Relaxed structures from a DFT study of a free-standing 0.96 nm diameter [0001] nanowire of Pd2Si (P-62m); 18 atoms per repeat

They can include metastable forms, forms that only their symmetry keeps from distorting, and reference structures, such as a clean host or a free molecule. Many lattices were held, and may come from another functional.

A wire (12 Pd and 6 Si atoms), relaxed in PBEsol:
18
Lattice="3.5042 0 0 0 20 0 0 -10 17.3205" pbc="T F F"
Si 0 3.07 4.99
Pd 0 5.4 5.071
Si 1.752 6.304 6.402
Pd 1.752 3.726 6.539
Pd 0 7.908 6.519
Pd 0 1.471 6.589
Pd 0 5.391 7.983
Si 0 3.032 8.424
Si 0 9.144 8.497
Pd 1.752 1.533 8.714
Pd 1.752 7.474 8.703
Pd 1.752 4.298 9.877
Si 0 6.188 10.246
Pd 0 8.558 10.681
Pd 0 2.163 10.776
Pd 1.752 6.687 11.69
Si 1.752 3.066 12.01
Pd 0 4.586 12.175

A wire (12 Pd and 6 Si atoms), relaxed in r2SCAN:
18
Lattice="3.5042 0 0 0 20 0 0 -10 17.3205" pbc="T F F"
Si 0 3.055 4.968
Pd 0 5.403 5.04
Si 1.752 6.321 6.373
Pd 1.752 3.724 6.506
Pd 0 7.934 6.501
Pd 0 1.443 6.559
Pd 0 5.385 7.993
Si 0 3.004 8.417
Si 0 9.17 8.499
Pd 1.752 1.504 8.713
Pd 1.752 7.503 8.689
Pd 1.752 4.286 9.897
Si 0 6.208 10.267
Pd 0 8.598 10.69
Pd 0 2.128 10.809
Pd 1.752 6.702 11.714
Si 1.752 3.056 12.028
Pd 0 4.575 12.222
